Relaxed structures from a DFT study of a neutral Ga atom on Si's site in clean Si(001)-2×1

They can include metastable forms and reference structures, such as a clean host or a free molecule. Learned potentials proposed many of the starting structures, and made any amorphous part.

A slab (GaH32Si223, net moment 1 μB), relaxed in r2SCAN+rVV10 with the first 64 atoms held:
256
Lattice="15.3748 0 0 0 15.3748 0 0 0 32.5" pbc="T T F"
H 1.133 1.922 6
H 2.711 1.922 6
H 4.977 1.922 6
H 6.554 1.922 6
H 8.82 1.922 6
H 10.398 1.922 6
H 12.664 1.922 6
H 14.242 1.922 6
H 1.133 5.766 6
H 2.711 5.766 6
H 4.977 5.766 6
H 6.554 5.766 6
H 8.82 5.766 6
H 10.398 5.766 6
H 12.664 5.766 6
H 14.242 5.766 6
H 1.133 9.609 6
H 2.711 9.609 6
H 4.977 9.609 6
H 6.554 9.609 6
H 8.82 9.609 6
H 10.398 9.609 6
H 12.664 9.609 6
H 14.242 9.609 6
H 1.133 13.453 6
H 2.711 13.453 6
H 4.977 13.453 6
H 6.554 13.453 6
H 8.82 13.453 6
H 10.398 13.453 6
H 12.664 13.453 6
H 14.242 13.453 6
Si 0 1.922 6.968
Si 3.844 1.922 6.968
Si 7.687 1.922 6.968
Si 11.531 1.922 6.968
Si 0 5.766 6.968
Si 3.844 5.766 6.968
Si 7.687 5.766 6.968
Si 11.531 5.766 6.968
Si 0 9.609 6.968
Si 3.844 9.609 6.968
Si 7.687 9.609 6.968
Si 11.531 9.609 6.968
Si 0 13.453 6.968
Si 3.844 13.453 6.968
Si 7.687 13.453 6.968
Si 11.531 13.453 6.968
Si 0 0 8.327
Si 3.844 0 8.327
Si 7.687 0 8.327
Si 11.531 0 8.327
Si 0 3.844 8.327
Si 3.844 3.844 8.327
Si 7.687 3.844 8.327
Si 11.531 3.844 8.327
Si 0 7.687 8.327
Si 3.844 7.687 8.327
Si 7.687 7.687 8.327
Si 11.531 7.687 8.327
Si 0 11.531 8.327
Si 3.844 11.531 8.327
Si 7.687 11.531 8.327
Si 11.531 11.531 8.327
Si 5.766 0.001 9.689
Si 9.609 0.001 9.681
Si 1.921 3.844 9.681
Si 5.766 3.844 9.689
Si 9.609 3.844 9.681
Si 13.453 3.844 9.688
Si 1.922 7.687 9.68
Si 5.766 7.687 9.689
Si 9.61 7.687 9.681
Si 13.453 7.688 9.688
Si 1.92 11.533 9.68
Si 5.766 11.531 9.689
Si 9.609 11.531 9.681
Si 13.454 11.533 9.686
Si 1.921 15.373 9.679
Si 13.454 15.373 9.686
Si 1.92 1.919 11.032
Si 9.608 1.922 11.037
Si 13.455 1.919 11.045
Si 1.923 5.766 11.037
Si 9.608 5.766 11.038
Si 13.452 5.766 11.049
Si 1.919 9.612 11.033
Si 9.608 9.609 11.037
Si 13.455 9.613 11.045
Si 1.922 13.453 11.038
Si 9.608 13.453 11.037
Si 5.767 1.922 11.051
Si 5.767 5.765 11.051
Si 5.767 9.609 11.051
Si 5.766 13.453 11.051
Si 13.451 13.453 11.051
Si 0.008 1.921 12.401
Si 3.832 1.919 12.395
Si 7.696 1.927 12.407
Si 11.528 1.919 12.395
Si 0.008 5.766 12.401
Si 3.836 5.766 12.402
Si 7.696 5.765 12.406
Si 11.524 5.766 12.402
Si 0.007 9.609 12.401
Si 3.832 9.613 12.395
Si 7.696 9.603 12.407
Si 11.528 9.614 12.395
Si 0.007 13.453 12.403
Si 3.836 13.453 12.404
Si 7.695 13.453 12.405
Si 11.521 13.453 12.404
Si 0.007 0 13.762
Si 3.829 0.001 13.76
Si 7.695 0.002 13.763
Si 11.511 0.002 13.761
Si 0.017 3.843 13.761
Si 3.834 3.837 13.753
Si 7.705 3.847 13.77
Si 11.524 3.836 13.753
Si 0.008 7.688 13.762
Si 3.83 7.695 13.753
Si 7.698 7.684 13.771
Si 11.516 7.696 13.752
Si 0.016 11.531 13.761
Si 3.838 11.53 13.762
Si 7.703 11.529 13.762
Si 11.519 11.53 13.762
Si 1.918 0.002 15.145
Si 5.76 0.005 15.098
Si 13.444 0.002 15.094
Si 1.928 3.848 15.143
Si 13.457 3.847 15.091
Si 5.759 3.855 15.09
Si 9.628 3.855 15.142
Si 1.921 7.686 15.14
Si 5.753 7.678 15.094
Si 9.62 7.677 15.143
Si 13.444 7.685 15.092
Si 1.927 11.53 15.145
Si 5.772 11.525 15.099
Si 13.456 11.53 15.094
Si 9.602 0.006 15.151
Si 9.611 11.525 15.151
Si 5.767 1.932 16.441
Si 13.449 1.926 16.441
Si 5.756 5.763 16.438
Si 13.461 5.765 16.448
Si 5.774 9.6 16.446
Si 13.451 9.608 16.442
Si 5.765 13.452 16.441
Si 13.449 13.453 16.442
Si 1.924 1.926 16.513
Si 9.598 1.932 16.517
Si 1.922 5.769 16.517
Si 9.626 5.765 16.51
Si 1.927 9.606 16.511
Si 9.601 9.599 16.519
Si 1.924 13.454 16.514
Si 9.603 13.453 16.516
Si 3.884 1.929 17.836
Si 11.561 1.928 17.835
Si 15.335 1.926 17.831
Si 3.882 5.771 17.821
Si 11.572 5.766 17.824
Si 15.343 5.772 17.831
Si 3.886 9.604 17.835
Si 11.564 9.606 17.836
Si 15.34 9.604 17.83
Si 3.883 13.453 17.839
Si 7.645 13.452 17.844
Si 11.564 13.452 17.839
Si 15.335 13.453 17.834
Si 7.642 1.923 17.852
Ga 7.662 5.775 17.852
Si 7.651 9.608 17.861
Si 3.923 0.006 19.192
Si 11.606 0.005 19.191
Si 15.343 0.004 19.189
Si 7.59 3.82 19.221
Si 11.553 3.846 19.201
Si 3.878 3.856 19.191
Si 15.298 3.851 19.186
Si 3.937 7.685 19.196
Si 7.653 7.709 19.235
Si 11.612 7.684 19.194
Si 15.35 7.688 19.2
Si 3.875 11.527 19.192
Si 7.599 11.535 19.196
Si 11.562 11.53 19.198
Si 15.299 11.525 19.185
Si 7.638 15.373 19.191
Si 1.95 0.003 20.433
Si 9.626 0.005 20.427
Si 1.894 3.848 20.43
Si 9.561 3.838 20.446
Si 1.964 7.691 20.436
Si 9.647 7.712 20.449
Si 1.892 11.528 20.433
Si 9.573 11.523 20.44
Si 5.785 0.006 20.675
Si 13.48 0.004 20.656
Si 5.728 3.842 20.677
Si 13.426 3.857 20.653
Si 5.797 7.711 20.688
Si 13.483 7.689 20.665
Si 5.727 11.524 20.671
Si 13.43 11.518 20.656
Si 1.92 1.926 21.764
Si 9.598 1.901 21.791
Si 1.923 5.768 21.767
Si 9.612 5.772 21.766
Si 1.925 9.611 21.774
Si 9.629 9.621 21.802
Si 1.916 13.454 21.76
Si 9.587 13.465 21.754
Si 13.491 1.934 22.046
Si 13.487 13.446 22.04
Si 5.722 1.932 22.078
Si 5.755 5.774 22.073
Si 13.461 5.769 22.07
Si 5.744 9.616 22.097
Si 13.465 9.607 22.075
Si 5.732 13.448 22.064
Si 11.451 13.462 23.25
Si 3.71 1.811 23.332
Si 11.472 1.901 23.287
Si 0.12 2.039 23.319
Si 7.747 2.077 23.317
Si 0.112 5.663 23.314
Si 7.791 5.693 23.307
Si 3.73 5.874 23.323
Si 11.432 5.887 23.315
Si 3.723 9.511 23.343
Si 0.114 9.72 23.32
Si 7.786 9.724 23.327
Si 0.115 13.344 23.313
Si 7.762 13.333 23.293
Si 3.712 13.555 23.319
Si 11.455 9.483 23.353
Si 0.983 0.002 24.052
Si 8.5 0.019 24.052
Si 2.838 3.848 24.058
Si 10.529 3.887 24.063
Si 0.987 7.69 24.06
Si 8.688 7.708 24.061
Si 2.822 11.531 24.067
Si 10.534 11.477 24.069
Si 10.785 15.366 24.443
Si 0.616 3.853 24.781
Si 8.304 3.879 24.765
Si 3.205 7.684 24.783
Si 10.913 7.677 24.799
Si 0.6 11.536 24.787
Si 8.304 11.541 24.779
Si 3.198 15.367 24.783

A slab (GaH32Si223, net moment 1 μB), relaxed in r2SCAN+rVV10 with the first 64 atoms held:
256
Lattice="15.3748 0 0 0 15.3748 0 0 0 32.5" pbc="T T F"
H 1.133 1.922 6
H 2.711 1.922 6
H 4.977 1.922 6
H 6.554 1.922 6
H 8.82 1.922 6
H 10.398 1.922 6
H 12.664 1.922 6
H 14.242 1.922 6
H 1.133 5.766 6
H 2.711 5.766 6
H 4.977 5.766 6
H 6.554 5.766 6
H 8.82 5.766 6
H 10.398 5.766 6
H 12.664 5.766 6
H 14.242 5.766 6
H 1.133 9.609 6
H 2.711 9.609 6
H 4.977 9.609 6
H 6.554 9.609 6
H 8.82 9.609 6
H 10.398 9.609 6
H 12.664 9.609 6
H 14.242 9.609 6
H 1.133 13.453 6
H 2.711 13.453 6
H 4.977 13.453 6
H 6.554 13.453 6
H 8.82 13.453 6
H 10.398 13.453 6
H 12.664 13.453 6
H 14.242 13.453 6
Si 0 1.922 6.968
Si 3.844 1.922 6.968
Si 7.687 1.922 6.968
Si 11.531 1.922 6.968
Si 0 5.766 6.968
Si 3.844 5.766 6.968
Si 7.687 5.766 6.968
Si 11.531 5.766 6.968
Si 0 9.609 6.968
Si 3.844 9.609 6.968
Si 7.687 9.609 6.968
Si 11.531 9.609 6.968
Si 0 13.453 6.968
Si 3.844 13.453 6.968
Si 7.687 13.453 6.968
Si 11.531 13.453 6.968
Si 0 0 8.327
Si 3.844 0 8.327
Si 7.687 0 8.327
Si 11.531 0 8.327
Si 0 3.844 8.327
Si 3.844 3.844 8.327
Si 7.687 3.844 8.327
Si 11.531 3.844 8.327
Si 0 7.687 8.327
Si 3.844 7.687 8.327
Si 7.687 7.687 8.327
Si 11.531 7.687 8.327
Si 0 11.531 8.327
Si 3.844 11.531 8.327
Si 7.687 11.531 8.327
Si 11.531 11.531 8.327
Si 5.766 0 9.689
Si 9.609 0 9.681
Si 1.922 3.844 9.681
Si 5.766 3.844 9.689
Si 9.61 3.844 9.681
Si 13.454 3.843 9.688
Si 1.921 7.687 9.681
Si 5.765 7.687 9.689
Si 9.609 7.687 9.681
Si 13.453 7.687 9.688
Si 1.921 11.533 9.679
Si 5.766 11.531 9.689
Si 9.609 11.531 9.681
Si 13.454 11.533 9.686
Si 1.921 15.373 9.68
Si 13.454 15.372 9.686
Si 1.92 1.919 11.033
Si 9.608 1.922 11.037
Si 13.455 1.918 11.045
Si 1.922 5.765 11.037
Si 9.608 5.765 11.038
Si 13.452 5.766 11.049
Si 1.919 9.612 11.032
Si 9.608 9.609 11.037
Si 13.455 9.612 11.046
Si 1.922 13.453 11.038
Si 9.608 13.453 11.037
Si 5.768 1.922 11.05
Si 5.767 5.765 11.051
Si 5.767 9.609 11.051
Si 5.766 13.453 11.05
Si 13.451 13.453 11.051
Si 0.008 1.921 12.401
Si 3.833 1.919 12.396
Si 7.696 1.927 12.407
Si 11.528 1.918 12.395
Si 0.007 5.764 12.402
Si 3.836 5.766 12.402
Si 7.695 5.765 12.406
Si 11.523 5.766 12.402
Si 0.008 9.608 12.401
Si 3.831 9.613 12.395
Si 7.695 9.604 12.406
Si 11.527 9.612 12.395
Si 0.007 13.451 12.403
Si 3.837 13.454 12.404
Si 7.695 13.452 12.405
Si 11.521 13.453 12.404
Si 0.017 -0.001 13.761
Si 3.838 0.002 13.762
Si 7.703 0.002 13.762
Si 11.519 0.002 13.762
Si 0.008 3.842 13.762
Si 3.83 3.837 13.753
Si 7.697 3.846 13.772
Si 11.516 3.836 13.752
Si 0.017 7.686 13.761
Si 3.834 7.695 13.752
Si 7.703 7.684 13.77
Si 11.523 7.695 13.753
Si 0.007 11.529 13.763
Si 3.829 11.531 13.76
Si 7.694 11.529 13.763
Si 11.51 11.53 13.761
Si 1.928 0 15.145
Si 5.772 0.007 15.1
Si 13.456 0 15.093
Si 1.922 3.845 15.14
Si 13.444 3.845 15.092
Si 5.753 3.854 15.095
Si 9.619 3.854 15.143
Si 1.929 7.683 15.144
Si 5.758 7.677 15.09
Si 9.626 7.677 15.142
Si 13.456 7.683 15.091
Si 1.919 11.529 15.145
Si 5.759 11.527 15.099
Si 13.443 11.529 15.094
Si 9.611 0.005 15.152
Si 9.601 11.525 15.151
Si 5.774 1.932 16.448
Si 13.451 1.923 16.44
Si 5.755 5.769 16.439
Si 13.46 5.765 16.448
Si 5.766 9.6 16.441
Si 13.448 9.605 16.44
Si 5.765 13.454 16.442
Si 13.449 13.452 16.441
Si 1.927 1.925 16.512
Si 9.601 1.932 16.519
Si 1.923 5.761 16.517
Si 9.625 5.767 16.51
Si 1.924 9.605 16.514
Si 9.596 9.598 16.518
Si 1.924 13.451 16.514
Si 9.602 13.452 16.516
Si 3.886 1.925 17.837
Si 11.565 1.923 17.834
Si 15.34 1.927 17.829
Si 3.882 5.759 17.824
Si 11.571 5.764 17.824
Si 15.343 5.758 17.829
Si 3.884 9.6 17.838
Si 11.56 9.602 17.834
Si 15.335 9.604 17.829
Si 3.883 13.451 17.841
Si 7.644 13.454 17.845
Si 11.563 13.452 17.837
Si 15.335 13.453 17.832
Si 7.65 1.923 17.862
Ga 7.661 5.757 17.854
Si 7.64 9.608 17.854
Si 3.875 0.004 19.194
Si 11.561 0.001 19.195
Si 15.299 0.006 19.183
Si 3.937 3.844 19.199
Si 7.651 3.822 19.237
Si 11.611 3.846 19.192
Si 15.35 3.842 19.198
Si 3.878 7.674 19.194
Si 7.588 7.712 19.226
Si 11.552 7.685 19.2
Si 15.299 7.679 19.183
Si 3.922 11.524 19.194
Si 7.636 11.533 19.193
Si 11.604 11.525 19.189
Si 15.342 11.527 19.186
Si 7.598 15.371 19.199
Si 1.89 0.002 20.433
Si 9.575 0.01 20.44
Si 1.963 3.84 20.438
Si 9.647 3.82 20.446
Si 1.893 7.682 20.43
Si 9.561 7.694 20.449
Si 1.948 11.527 20.433
Si 9.624 11.528 20.426
Si 13.426 7.671 20.649
Si 5.727 0.006 20.675
Si 13.43 0.011 20.651
Si 5.796 3.819 20.693
Si 13.484 3.84 20.661
Si 5.727 7.688 20.682
Si 5.784 11.525 20.68
Si 13.479 11.527 20.652
Si 1.925 1.919 21.775
Si 9.628 1.912 21.802
Si 1.922 5.764 21.768
Si 9.611 5.758 21.766
Si 1.918 9.604 21.763
Si 9.594 9.635 21.794
Si 9.584 13.443 21.753
Si 1.915 13.452 21.759
Si 13.493 9.596 22.04
Si 13.487 13.458 22.034
Si 5.744 1.913 22.104
Si 13.464 1.922 22.069
Si 5.754 5.755 22.079
Si 13.46 5.76 22.064
Si 5.718 9.597 22.084
Si 5.73 13.458 22.069
Si 11.453 13.44 23.243
Si 0.11 1.806 23.316
Si 7.791 1.802 23.333
Si 3.719 2.019 23.349
Si 11.457 2.045 23.347
Si 11.435 5.635 23.311
Si 3.726 5.66 23.329
Si 7.795 5.829 23.31
Si 0.109 5.868 23.31
Si 7.745 9.449 23.323
Si 0.117 9.488 23.317
Si 11.476 9.624 23.28
Si 3.704 9.721 23.335
Si 3.707 13.353 23.322
Si 0.111 13.56 23.309
Si 7.764 13.569 23.296
Si 2.813 0 24.071
Si 10.543 0.049 24.068
Si 0.977 3.838 24.056
Si 8.699 3.816 24.065
Si 10.538 7.637 24.058
Si 2.827 7.684 24.062
Si 0.977 11.527 24.05
Si 8.501 11.506 24.056
Si 10.788 11.534 24.432
Si 3.191 3.847 24.783
Si 10.927 3.848 24.802
Si 8.316 7.644 24.762
Si 0.604 7.676 24.785
Si 3.19 11.539 24.786
Si 0.589 15.368 24.788
Si 8.314 15.36 24.781

A slab (GaH32Si223), relaxed in r2SCAN+rVV10 with the first 64 atoms held:
256
Lattice="15.3748 0 0 0 15.3748 0 0 0 32.5" pbc="T T F"
H 1.133 1.922 6
H 2.711 1.922 6
H 4.977 1.922 6
H 6.554 1.922 6
H 8.82 1.922 6
H 10.398 1.922 6
H 12.664 1.922 6
H 14.242 1.922 6
H 1.133 5.766 6
H 2.711 5.766 6
H 4.977 5.766 6
H 6.554 5.766 6
H 8.82 5.766 6
H 10.398 5.766 6
H 12.664 5.766 6
H 14.242 5.766 6
H 1.133 9.609 6
H 2.711 9.609 6
H 4.977 9.609 6
H 6.554 9.609 6
H 8.82 9.609 6
H 10.398 9.609 6
H 12.664 9.609 6
H 14.242 9.609 6
H 1.133 13.453 6
H 2.711 13.453 6
H 4.977 13.453 6
H 6.554 13.453 6
H 8.82 13.453 6
H 10.398 13.453 6
H 12.664 13.453 6
H 14.242 13.453 6
Si 0 1.922 6.968
Si 3.844 1.922 6.968
Si 7.687 1.922 6.968
Si 11.531 1.922 6.968
Si 0 5.766 6.968
Si 3.844 5.766 6.968
Si 7.687 5.766 6.968
Si 11.531 5.766 6.968
Si 0 9.609 6.968
Si 3.844 9.609 6.968
Si 7.687 9.609 6.968
Si 11.531 9.609 6.968
Si 0 13.453 6.968
Si 3.844 13.453 6.968
Si 7.687 13.453 6.968
Si 11.531 13.453 6.968
Si 0 0 8.327
Si 3.844 0 8.327
Si 7.687 0 8.327
Si 11.531 0 8.327
Si 0 3.844 8.327
Si 3.844 3.844 8.327
Si 7.687 3.844 8.327
Si 11.531 3.844 8.327
Si 0 7.687 8.327
Si 3.844 7.687 8.327
Si 7.687 7.687 8.327
Si 11.531 7.687 8.327
Si 0 11.531 8.327
Si 3.844 11.531 8.327
Si 7.687 11.531 8.327
Si 11.531 11.531 8.327
Si 1.922 0.001 9.682
Si 5.765 0.002 9.689
Si 13.453 0 9.689
Si 1.923 3.847 9.682
Si 5.762 3.844 9.684
Si 9.615 3.84 9.676
Si 13.453 3.846 9.689
Si 1.922 7.688 9.682
Si 5.766 7.689 9.693
Si 9.608 7.686 9.686
Si 13.452 7.687 9.69
Si 1.922 11.53 9.682
Si 5.76 11.535 9.683
Si 9.613 11.531 9.677
Si 13.452 11.528 9.69
Si 9.61 15.373 9.682
Si 1.924 1.924 11.037
Si 9.609 1.921 11.038
Si 1.927 5.767 11.041
Si 5.776 5.758 11.049
Si 9.602 5.753 11.034
Si 1.924 9.61 11.041
Si 5.772 9.622 11.046
Si 9.599 9.617 11.037
Si 1.923 13.453 11.037
Si 9.608 13.451 11.039
Si 5.768 1.925 11.051
Si 13.453 1.922 11.051
Si 13.45 5.766 11.055
Si 13.448 9.608 11.055
Si 5.768 13.454 11.051
Si 13.452 13.452 11.051
Si 0.009 1.923 12.403
Si 3.839 1.926 12.404
Si 7.697 1.916 12.408
Si 11.523 1.923 12.403
Si 0.009 5.768 12.403
Si 3.845 5.774 12.404
Si 7.698 5.75 12.392
Si 11.517 5.772 12.405
Si 0.007 9.608 12.403
Si 3.842 9.606 12.403
Si 7.689 9.625 12.393
Si 11.514 9.602 12.406
Si 0.008 13.452 12.403
Si 3.837 13.454 12.403
Si 7.695 13.458 12.408
Si 11.522 13.451 12.404
Si 7.699 3.842 13.749
Si 7.696 11.532 13.749
Si 0.019 0 13.761
Si 3.838 0.003 13.762
Si 7.706 0 13.762
Si 11.523 0 13.762
Si 0.011 3.845 13.763
Si 3.832 3.85 13.762
Si 11.513 3.847 13.761
Si 0.018 7.687 13.766
Si 3.831 7.691 13.778
Ga 7.713 7.686 13.77
Si 11.527 7.687 13.78
Si 0.009 11.529 13.763
Si 3.831 11.53 13.761
Si 11.512 11.527 13.762
Si 1.929 0.002 15.147
Si 5.773 0.002 15.096
Si 9.615 0 15.149
Si 13.459 0.001 15.094
Si 1.922 3.847 15.146
Si 13.448 3.846 15.093
Si 5.768 3.853 15.093
Si 9.602 3.851 15.146
Si 1.922 7.689 15.145
Si 5.752 7.693 15.106
Si 13.465 7.688 15.092
Si 1.92 11.531 15.146
Si 5.765 11.527 15.094
Si 9.6 11.523 15.146
Si 13.446 11.53 15.094
Si 9.635 7.684 15.168
Si 5.769 1.929 16.439
Si 13.455 1.923 16.441
Si 5.759 5.776 16.444
Si 13.455 5.767 16.444
Si 5.754 9.605 16.448
Si 13.454 9.609 16.444
Si 5.768 13.451 16.439
Si 13.454 13.452 16.441
Si 1.925 1.925 16.516
Si 9.612 1.926 16.514
Si 1.927 5.768 16.519
Si 9.628 5.77 16.525
Si 1.925 9.61 16.519
Si 9.625 9.602 16.523
Si 9.611 13.448 16.513
Si 1.925 13.454 16.516
Si 3.886 1.924 17.839
Si 7.652 1.926 17.837
Si 11.572 1.923 17.838
Si 15.339 1.924 17.837
Si 3.884 5.76 17.846
Si 7.652 5.769 17.829
Si 11.578 5.755 17.848
Si 15.34 5.766 17.837
Si 3.881 9.62 17.849
Si 7.651 9.608 17.83
Si 11.575 9.618 17.847
Si 15.339 9.613 17.837
Si 3.886 13.454 17.839
Si 7.651 13.452 17.837
Si 11.571 13.452 17.837
Si 15.338 13.454 17.836
Si 3.881 0.002 19.196
Si 7.606 0.001 19.193
Si 11.566 0 19.194
Si 15.293 0.001 19.193
Si 3.929 3.841 19.203
Si 7.658 3.85 19.193
Si 11.626 3.839 19.204
Si 15.346 3.845 19.198
Si 3.882 7.689 19.197
Si 7.606 7.688 19.191
Si 11.568 7.687 19.195
Si 15.294 7.689 19.193
Si 3.928 11.538 19.204
Si 7.657 11.528 19.193
Si 11.624 11.536 19.203
Si 15.345 11.534 19.198
Si 1.892 0.002 20.43
Si 9.58 0.001 20.431
Si 1.955 3.844 20.437
Si 9.645 3.844 20.43
Si 1.893 7.689 20.43
Si 9.579 7.688 20.429
Si 1.954 11.537 20.438
Si 9.644 11.532 20.431
Si 5.738 0.002 20.672
Si 13.424 0.001 20.668
Si 5.802 3.845 20.672
Si 13.492 3.842 20.676
Si 5.74 7.688 20.67
Si 13.424 7.689 20.669
Si 5.802 11.533 20.672
Si 13.491 11.536 20.675
Si 1.923 1.921 21.767
Si 9.615 1.923 21.763
Si 1.925 5.768 21.766
Si 9.613 5.767 21.763
Si 1.925 9.611 21.763
Si 9.613 9.609 21.762
Si 1.923 13.459 21.769
Si 9.614 13.454 21.765
Si 5.771 1.923 22.077
Si 13.458 1.92 22.074
Si 5.77 5.767 22.075
Si 13.457 5.768 22.072
Si 5.771 9.61 22.074
Si 13.457 9.61 22.073
Si 5.771 13.455 22.076
Si 13.458 13.457 22.074
Si 0.113 1.817 23.313
Si 7.805 1.82 23.313
Si 3.735 2.026 23.313
Si 11.427 2.028 23.312
Si 3.737 5.661 23.314
Si 11.425 5.66 23.31
Si 0.112 5.877 23.314
Si 7.803 5.874 23.314
Si 0.114 9.505 23.312
Si 7.803 9.504 23.312
Si 3.737 9.714 23.31
Si 11.424 9.716 23.309
Si 11.427 13.348 23.313
Si 3.737 13.351 23.315
Si 0.112 13.562 23.315
Si 7.804 13.561 23.314
Si 10.546 0.001 24.049
Si 0.991 3.847 24.048
Si 8.693 3.848 24.046
Si 2.851 7.688 24.048
Si 10.543 7.688 24.047
Si 0.995 11.533 24.047
Si 8.687 11.532 24.047
Si 2.85 0.001 24.054
Si 0.626 0.003 24.769
Si 8.325 0.003 24.763
Si 3.211 3.844 24.763
Si 10.913 3.845 24.767
Si 0.631 7.691 24.769
Si 8.323 7.69 24.769
Si 3.215 11.531 24.762
Si 10.908 11.531 24.764
